Relaxed structures from a DFT study of self-trapped holes (a peroxide at charge +2) in amorphous In-Ga-Zn oxide (In:Ga:Zn = 1:3:6)

They can include metastable forms and reference structures, such as a clean host or a free molecule. Learned potentials proposed many of the starting structures, and made any amorphous part.

A periodic cell (Ga21In7O84Zn42, charge +2), relaxed in r2SCAN:
154
Lattice="12.5287 0 0 0 12.5287 0 0 0 12.5287" pbc="T T T"
Zn 11.633 1.847 0.184
O 1.53 5.035 0.178
O 4.641 6.944 0.198
O 4.595 11.923 0.256
In 8.456 8.854 0.457
Ga 9.373 12.19 0.569
O 7.432 5.152 0.78
O 6.527 1.844 0.936
O 10.4 3.13 0.921
O 3.211 9.219 0.898
O 6.596 9.64 1.004
Zn 3.944 5.236 1.118
O 9.639 10.454 1.217
Ga 6.422 3.637 1.367
Zn 4.983 8.491 1.367
O 0.107 10.034 1.476
O 0.158 0.972 1.631
Zn 1.831 2.121 1.616
Zn 4.858 0.685 1.676
Zn 1.337 8.413 1.652
O 0.037 6.681 1.833
Zn 1.04 11.765 1.764
Zn 10.64 6.735 1.93
Ga 1.13 5.214 2.007
O 8.768 7.562 2.01
O 9.295 0.657 2.089
O 2.789 5.865 2.441
Zn 7.879 5.913 2.548
Ga 11.089 10.222 2.455
O 3.361 1.433 2.603
Ga 9.888 3.415 2.636
O 0.899 3.534 2.619
O 5.127 4.223 2.562
Zn 6.983 10.74 2.627
Ga 7.655 1.226 2.747
O 7.961 3.16 2.746
O 6.344 12.455 2.717
Zn 11.152 0.831 2.909
O 9.816 5.237 2.985
O 4.904 7.95 3.202
O 10.905 8.613 3.292
O 2.002 11.503 3.479
O 1.907 8.202 3.595
O 11.333 11.606 3.623
Ga 3.366 7.067 3.665
Zn 9.021 8.545 3.789
O 10.865 2.482 3.92
O 7.529 9.69 4.035
Ga 2.722 0.582 4.07
Ga 5.269 4.846 4.235
O 6.98 5.566 4.237
Zn 12.527 8.135 4.341
Zn 2.476 9.893 4.445
Zn 5.77 9.043 4.499
O 7.776 1.425 4.638
In 0.475 3.066 4.603
Zn 7.627 3.436 4.762
Zn 9.951 5.737 4.843
O 1.128 1.127 4.867
Zn 0.25 11.773 4.896
O 4.114 6.034 5.056
O 1.425 4.892 5.242
O 11.65 6.685 5.269
O 0.663 9.755 5.335
O 4.03 0.538 5.364
O 9 7.421 5.394
O 4.185 9.994 5.361
O 5.665 3.464 5.561
Zn 7.159 6.821 5.716
O 9.088 4.189 5.777
Zn 10.29 2.592 5.878
Ga 8.018 0.301 6.057
Ga 5.118 1.771 6.141
O 11.864 3.657 6.283
Zn 2.862 5.252 6.347
Ga 12.496 5.432 6.324
O 6.373 8.508 6.343
O 8.743 11.18 6.401
Zn 4.725 11.613 6.451
Zn 7.996 9.497 6.667
Zn 10.36 7.695 6.763
O 6.316 0.465 6.851
O 9.512 1.131 6.872
Zn 4.519 8.931 6.944
O 12.353 11.754 6.962
Ga 0.291 9.897 7.123
Zn 10.383 11.786 7.331
Zn 5.75 4.433 7.436
O 7.138 5.822 7.373
O 11.224 9.176 7.595
O 10.797 5.945 7.675
O 0.968 6.315 7.719
O 3.818 4.64 7.842
In 9.046 4.731 7.808
O 4.432 1.986 7.865
Zn 0.712 0.578 8.087
O 1.722 9.391 8.143
O 4.413 10.638 8.106
O 1.283 2.508 8.182
O 8.69 8.434 8.215
O 4.345 7.557 8.275
Ga 3.018 2.973 8.485
O 7.077 3.371 8.458
Zn 6.133 1.559 8.822
Zn 9.347 1.602 8.8
Zn 2.146 7.657 8.765
O 10.095 3.338 8.922
Ga 12.113 6.162 8.97
In 7.211 7.192 8.978
O 11.393 0.855 9.079
Zn 2.491 10.816 9.162
O 5.303 8.114 9.275
O 9.684 11.251 9.264
In 12.066 2.942 9.354
O 1.908 0.007 9.477
In 10.309 9.18 9.53
O 7.799 0.945 9.705
Zn 3.956 5.514 9.73
Ga 5.041 9.965 9.684
O 8.531 5.652 9.778
Zn 7.944 11.582 9.963
Ga 7.289 4.223 10.074
O 3.232 3.607 10.236
O 0.025 4.862 10.205
O 5.929 5.535 10.152
O 11.437 7.387 10.168
O 2.613 6.706 10.304
Ga 11.075 12.059 10.318
O 6.553 10.43 10.49
O 11.821 10.402 10.514
O 3.509 9.932 10.713
O 5.537 1.714 10.753
Zn 9.72 6.641 10.932
O 8.861 8.4 11.053
Zn 1.664 0.7 11.248
O 0.284 2.197 11.204
O 7.998 3.237 11.43
Zn 1.564 3.669 11.406
Ga 7.192 1.531 11.609
Ga 4.229 2.673 11.559
Zn 3.036 7.841 11.797
O 10.656 0.261 11.95
In 0.041 6.352 11.934
Zn 0.342 9.957 11.998
Zn 6.029 5.843 12.071
O 7.819 12.308 12.099
O 1.066 8.148 12.191
Zn 6.231 11.145 12.297
O 2.721 2.008 12.367
Ga 3.268 10.754 12.414
O 1.621 11.564 12.353
O 5.005 4.051 12.515
Zn 9.252 4.347 12.512
O 10.493 5.929 12.518

A periodic cell (Ga21In7O84Zn42, charge +2), relaxed in HSE06:
154
Lattice="12.5287 0 0 0 12.5287 0 0 0 12.5287" pbc="T T T"
Zn 11.63 1.839 0.184
O 1.465 5.034 0.165
O 4.654 6.931 0.208
O 4.602 11.891 0.276
In 8.48 8.866 0.483
Ga 9.367 12.197 0.571
O 7.434 5.139 0.783
O 6.531 1.842 0.933
O 10.399 3.128 0.928
O 3.207 9.2 0.867
O 6.614 9.636 0.989
Zn 3.99 5.242 1.154
O 9.631 10.472 1.242
Ga 6.43 3.626 1.362
Zn 4.987 8.494 1.353
O 0.095 10.039 1.476
O 0.166 0.973 1.627
Zn 1.839 2.121 1.623
Zn 1.305 8.402 1.649
Zn 4.872 0.665 1.684
Zn 1.039 11.76 1.764
O 0.027 6.678 1.858
Zn 10.636 6.704 1.919
Ga 1.124 5.217 1.991
O 8.785 7.554 2.006
O 9.3 0.665 2.087
O 2.78 5.872 2.42
Zn 7.893 5.902 2.544
Ga 11.089 10.234 2.467
O 3.365 1.414 2.6
Ga 9.887 3.407 2.638
O 0.917 3.545 2.627
O 5.145 4.221 2.564
Zn 7.007 10.743 2.606
O 7.963 3.153 2.748
O 6.367 12.458 2.724
Ga 7.669 1.225 2.76
Zn 11.161 0.835 2.908
O 9.818 5.223 2.998
O 4.893 7.961 3.189
O 10.908 8.64 3.313
O 1.994 11.51 3.493
Ga 3.363 7.073 3.64
O 1.908 8.205 3.594
O 11.342 11.616 3.626
Zn 9.028 8.537 3.797
O 10.868 2.484 3.915
O 7.528 9.678 4.007
Ga 2.717 0.588 4.072
Ga 5.281 4.848 4.232
O 6.984 5.562 4.236
Zn 12.527 8.144 4.346
Zn 2.475 9.894 4.446
Zn 5.774 9.045 4.486
O 7.787 1.427 4.644
In 0.479 3.073 4.595
Zn 7.628 3.434 4.765
O 1.13 1.145 4.859
Zn 9.969 5.721 4.859
Zn 0.255 11.772 4.904
O 4.117 6.036 5.023
O 1.446 4.87 5.257
O 11.668 6.681 5.281
O 4.015 0.554 5.37
O 9.019 7.413 5.401
O 0.671 9.754 5.356
O 4.193 10 5.351
O 5.655 3.462 5.557
Zn 7.185 6.812 5.721
O 9.082 4.182 5.793
Zn 10.292 2.591 5.873
Ga 8.013 0.308 6.063
Ga 5.106 1.775 6.147
O 11.862 3.677 6.247
Zn 2.9 5.251 6.324
Ga 12.526 5.429 6.319
O 6.382 8.5 6.323
O 8.717 11.183 6.403
Zn 4.721 11.618 6.436
Zn 7.997 9.491 6.698
O 6.308 0.478 6.841
Zn 10.393 7.688 6.755
O 9.511 1.127 6.874
Zn 4.546 8.941 6.933
O 12.343 11.757 6.965
Ga 0.279 9.906 7.134
Zn 10.368 11.778 7.324
Zn 5.75 4.417 7.436
O 7.141 5.808 7.374
O 11.206 9.189 7.598
O 10.769 5.945 7.675
O 0.942 6.322 7.729
O 3.816 4.636 7.841
In 9.047 4.727 7.814
O 4.422 2 7.864
Zn 0.697 0.582 8.106
O 4.424 10.638 8.096
O 1.268 2.521 8.2
O 1.696 9.403 8.162
O 4.357 7.578 8.276
O 8.661 8.444 8.255
Ga 3.005 2.978 8.487
O 7.072 3.371 8.466
Zn 6.122 1.565 8.831
Zn 9.347 1.604 8.797
Zn 2.124 7.663 8.767
O 10.101 3.34 8.913
Ga 12.082 6.152 8.961
In 7.201 7.171 8.959
O 11.389 0.86 9.101
O 5.31 8.115 9.24
Zn 2.509 10.824 9.157
O 9.683 11.252 9.263
In 12.058 2.939 9.376
O 1.909 0.011 9.474
In 10.303 9.186 9.535
O 7.795 0.952 9.707
Zn 3.951 5.513 9.724
Ga 5.047 9.958 9.671
O 8.523 5.657 9.78
Zn 7.945 11.592 9.958
Ga 7.29 4.226 10.071
O 5.933 5.536 10.15
O 3.232 3.608 10.233
O 12.527 4.863 10.194
O 11.428 7.387 10.153
O 2.626 6.718 10.297
Ga 11.063 12.055 10.322
O 6.55 10.442 10.469
O 11.8 10.401 10.527
O 3.524 9.954 10.698
O 5.529 1.709 10.761
Zn 9.709 6.667 10.93
O 8.903 8.437 11.096
Zn 1.668 0.697 11.249
O 0.281 2.197 11.208
O 7.989 3.237 11.423
Zn 1.567 3.663 11.409
Ga 7.186 1.533 11.607
Ga 4.229 2.679 11.557
Zn 3.02 7.815 11.817
In 0.013 6.345 11.914
O 10.649 0.253 11.952
Zn 0.339 9.951 11.999
Zn 6.029 5.828 12.068
O 7.819 12.315 12.099
O 1.037 8.128 12.191
Zn 6.237 11.135 12.276
O 2.721 2.023 12.361
Ga 3.272 10.743 12.403
O 1.631 11.555 12.354
O 5.009 4.044 12.519
Zn 9.256 4.331 12.506
O 10.489 5.921 12.501

A periodic cell (Ga21In7O84Zn42, charge +1, net moment 1 μB), relaxed in r2SCAN:
154
Lattice="12.5287 0 0 0 12.5287 0 0 0 12.5287" pbc="T T T"
Zn 9.295 4.33 0.029
O 10.469 5.961 0.045
O 4.624 7.115 0
O 4.901 4.159 0.077
O 1.639 5.09 0.144
Zn 11.674 1.821 0.232
O 4.641 12.019 0.222
In 8.464 8.864 0.507
Zn 3.575 5.529 0.574
Ga 9.412 12.181 0.598
O 7.37 5.139 0.845
O 6.54 1.885 0.884
O 10.508 3.167 0.954
O 3.219 9.34 0.956
O 6.616 9.689 1.019
O 9.684 10.442 1.249
Zn 4.974 8.56 1.316
Ga 6.315 3.644 1.381
O 0.152 10.027 1.487
Zn 1.876 2.105 1.633
Zn 1.454 8.469 1.65
Zn 4.937 0.756 1.682
O 0.205 0.948 1.673
O 0.101 6.647 1.78
Zn 1.114 11.746 1.815
Ga 1.229 5.22 2.036
Zn 10.693 6.746 1.996
O 8.785 7.545 2.037
O 9.37 0.646 2.118
O 2.944 5.812 2.355
Ga 11.138 10.187 2.478
O 3.32 1.24 2.565
O 0.978 3.547 2.643
Zn 7.955 5.862 2.58
Ga 9.989 3.408 2.678
Zn 7.023 10.757 2.673
O 6.432 12.488 2.675
Ga 7.74 1.248 2.783
O 8.101 3.13 2.764
O 5.203 3.603 2.797
Zn 11.213 0.797 2.965
O 9.897 5.235 3.033
O 4.976 7.975 3.128
O 10.964 8.56 3.301
Ga 3.478 7.036 3.592
O 1.971 8.141 3.584
O 1.981 11.416 3.585
O 11.362 11.557 3.664
Zn 9.056 8.513 3.812
O 10.966 2.464 3.955
O 7.571 9.675 4.049
Ga 2.758 0.499 4.111
Ga 5.289 4.653 4.208
O 6.989 5.458 4.205
Zn 0.065 8.084 4.395
Zn 5.771 9.057 4.494
Zn 2.549 9.789 4.563
O 7.809 1.397 4.674
In 0.585 3.062 4.651
Zn 7.666 3.412 4.755
O 1.181 1.109 4.894
Zn 10.03 5.689 4.92
O 4.245 5.959 4.908
Zn 0.308 11.717 4.914
O 11.73 6.618 5.298
O 4.062 0.499 5.406
O 1.584 4.83 5.378
O 9.02 7.363 5.385
O 0.714 9.677 5.41
O 4.276 9.995 5.374
O 5.729 3.413 5.655
Zn 7.163 6.735 5.664
O 9.12 4.145 5.801
Zn 10.339 2.57 5.904
Ga 8.021 0.299 6.109
Ga 5.122 1.743 6.192
O 11.909 3.65 6.297
Ga 0.077 5.386 6.348
O 6.381 8.421 6.281
Zn 2.988 5.672 6.366
O 8.702 11.158 6.435
Zn 4.728 11.536 6.492
Zn 7.943 9.474 6.668
O 6.33 0.467 6.93
O 9.551 1.097 6.894
O 3.128 7.534 6.87
Zn 10.258 7.71 6.854
O 12.362 11.762 6.956
Zn 4.599 8.717 7.088
Ga 0.266 9.904 7.17
Zn 10.38 11.71 7.323
Zn 5.763 4.412 7.44
O 7.128 5.819 7.372
O 11.15 9.25 7.584
O 10.632 5.985 7.737
O 3.853 4.716 7.846
In 8.976 4.697 7.832
O 0.8 6.213 7.85
O 4.427 2.031 7.902
Zn 0.729 0.572 8.11
O 4.375 10.58 8.143
O 1.302 2.513 8.242
O 8.685 8.45 8.223
O 1.531 9.431 8.385
Ga 3.026 3.078 8.466
O 7.119 3.394 8.497
Zn 2.096 7.601 8.486
Zn 6.155 1.586 8.835
Zn 9.389 1.589 8.812
O 10.12 3.339 8.919
Ga 11.937 6.114 9.036
In 7.174 7.212 8.984
O 5.36 8.131 9.005
O 11.433 0.861 9.116
Zn 2.604 10.812 9.162
O 9.699 11.279 9.275
In 12.076 2.943 9.388
O 1.909 12.5 9.499
In 10.282 9.193 9.56
O 7.826 0.978 9.734
Zn 4.014 5.578 9.696
Ga 5.133 9.808 9.67
O 8.495 5.683 9.82
Zn 7.959 11.608 9.966
Ga 7.283 4.235 10.13
O 2.717 6.857 10.1
O 3.223 3.688 10.245
O 5.916 5.512 10.228
O 11.381 7.4 10.231
O 12.475 4.872 10.315
Ga 11.091 12.063 10.343
O 6.544 10.524 10.495
O 11.782 10.392 10.58
O 5.597 1.889 10.749
O 3.598 9.923 10.763
Zn 9.656 6.665 10.997
O 8.838 8.442 11.092
O 0.3 2.195 11.234
Zn 1.697 0.717 11.252
Zn 1.551 3.674 11.394
O 8.074 3.264 11.454
Ga 7.239 1.566 11.621
Ga 4.24 2.761 11.568
Zn 3.053 8.063 11.553
O 10.694 0.262 11.98
In 0.017 6.401 11.982
Zn 0.383 9.979 12.008
Zn 6.039 5.895 12.137
O 7.871 12.336 12.119
O 1.139 8.161 12.175
Zn 6.265 11.19 12.3
O 2.74 2.052 12.36
Ga 3.325 10.836 12.427
O 1.65 11.59 12.368

A periodic cell (Ga21In7O84Zn42, charge +1, net moment 1 μB), relaxed in HSE06:
154
Lattice="12.5287 0 0 0 12.5287 0 0 0 12.5287" pbc="T T T"
Zn 9.3 4.314 0.013
O 10.477 5.946 0.016
O 4.634 7.107 0.017
O 4.889 4.161 0.054
O 1.62 5.086 0.138
Zn 11.673 1.817 0.231
O 4.643 11.986 0.253
In 8.481 8.882 0.519
Zn 3.565 5.522 0.565
Ga 9.405 12.193 0.601
O 6.502 1.897 0.843
O 7.363 5.125 0.839
O 10.496 3.157 0.957
O 3.212 9.322 0.955
O 6.63 9.685 1.01
Zn 4.978 8.556 1.32
O 9.675 10.46 1.266
Ga 6.3 3.639 1.359
O 0.145 10.032 1.493
Zn 1.889 2.11 1.641
Zn 1.433 8.457 1.649
Zn 4.951 0.758 1.681
O 0.214 0.954 1.669
O 0.086 6.638 1.775
Zn 1.106 11.747 1.814
Ga 1.216 5.22 2.024
Zn 10.682 6.723 1.972
O 8.791 7.541 2.02
O 9.38 0.646 2.124
O 2.919 5.831 2.33
Ga 11.135 10.2 2.483
O 3.333 1.248 2.573
O 0.979 3.554 2.643
Zn 7.952 5.855 2.563
Zn 7.034 10.768 2.65
Ga 9.978 3.401 2.675
O 6.457 12.507 2.676
Ga 7.771 1.237 2.829
O 8.098 3.11 2.769
O 5.197 3.631 2.773
Zn 11.226 0.801 2.961
O 9.888 5.225 3.032
O 4.955 7.992 3.138
O 10.955 8.58 3.301
Ga 3.473 7.027 3.572
O 1.969 8.134 3.598
O 1.985 11.437 3.592
O 11.379 11.566 3.663
Zn 9.045 8.513 3.802
O 10.96 2.466 3.947
O 7.558 9.678 4.025
Ga 2.755 0.52 4.111
Ga 5.296 4.659 4.191
O 6.988 5.463 4.196
Zn 0.045 8.108 4.397
Zn 5.772 9.055 4.503
Zn 2.541 9.804 4.533
In 0.568 3.072 4.636
O 7.83 1.398 4.701
Zn 7.662 3.418 4.756
O 1.187 1.137 4.884
Zn 10.014 5.694 4.914
O 4.217 5.93 4.879
Zn 0.311 11.725 4.927
O 1.534 4.854 5.338
O 11.704 6.651 5.324
O 4.061 0.5 5.404
O 9.023 7.379 5.388
O 0.722 9.679 5.426
O 4.25 9.961 5.418
O 5.722 3.407 5.637
Zn 7.182 6.727 5.667
O 9.111 4.148 5.809
Zn 10.331 2.57 5.897
Ga 8.026 0.298 6.131
Ga 5.125 1.74 6.185
O 11.897 3.664 6.263
Ga 0.051 5.396 6.339
Zn 2.982 5.552 6.332
O 6.409 8.42 6.275
O 8.703 11.159 6.435
Zn 4.693 11.546 6.503
Zn 7.984 9.453 6.673
Zn 10.307 7.698 6.836
O 6.331 0.477 6.928
O 9.554 1.097 6.907
O 3.244 7.437 7.022
O 12.363 11.772 6.959
Zn 4.668 8.786 7.116
Ga 0.268 9.921 7.183
Zn 10.38 11.708 7.325
Zn 5.767 4.391 7.433
O 7.131 5.804 7.37
O 11.152 9.257 7.586
O 10.629 5.968 7.732
O 3.853 4.701 7.843
In 8.982 4.691 7.834
O 0.785 6.223 7.835
O 4.422 2.037 7.883
Zn 0.729 0.573 8.136
O 1.288 2.531 8.245
O 8.697 8.441 8.242
O 4.393 10.604 8.166
O 1.543 9.45 8.362
Ga 3.019 3.059 8.469
O 7.124 3.394 8.496
Zn 2.002 7.611 8.597
Zn 6.152 1.584 8.829
Zn 9.396 1.596 8.819
O 10.134 3.345 8.916
Ga 11.926 6.094 9.027
In 7.18 7.204 8.951
O 5.391 8.155 9.001
O 11.433 0.861 9.14
Zn 2.597 10.816 9.184
O 9.702 11.274 9.281
In 12.076 2.935 9.406
O 1.935 12.523 9.503
In 10.294 9.194 9.558
O 7.828 0.982 9.735
Zn 4.009 5.557 9.709
Ga 5.136 9.819 9.688
O 8.493 5.694 9.813
Zn 7.965 11.617 9.972
Ga 7.29 4.246 10.117
O 2.72 6.825 10.146
O 3.227 3.666 10.236
O 5.923 5.511 10.218
O 11.39 7.394 10.209
O 12.471 4.867 10.304
Ga 11.083 12.056 10.352
O 6.549 10.531 10.497
O 11.771 10.391 10.59
O 5.583 1.867 10.734
O 3.606 9.917 10.775
Zn 9.661 6.687 10.985
O 8.888 8.472 11.125
O 0.302 2.2 11.241
Zn 1.708 0.716 11.257
O 8.063 3.267 11.437
Zn 1.562 3.668 11.391
Ga 7.226 1.572 11.607
Ga 4.246 2.75 11.561
Zn 3.052 8.056 11.576
O 10.689 0.255 11.985
In 0.018 6.395 11.966
Zn 0.381 9.974 12.014
Zn 6.031 5.885 12.127
O 7.871 12.352 12.124
O 1.117 8.151 12.177
Zn 6.271 11.193 12.298
O 2.747 2.059 12.359
Ga 3.324 10.822 12.439
O 1.659 11.582 12.372
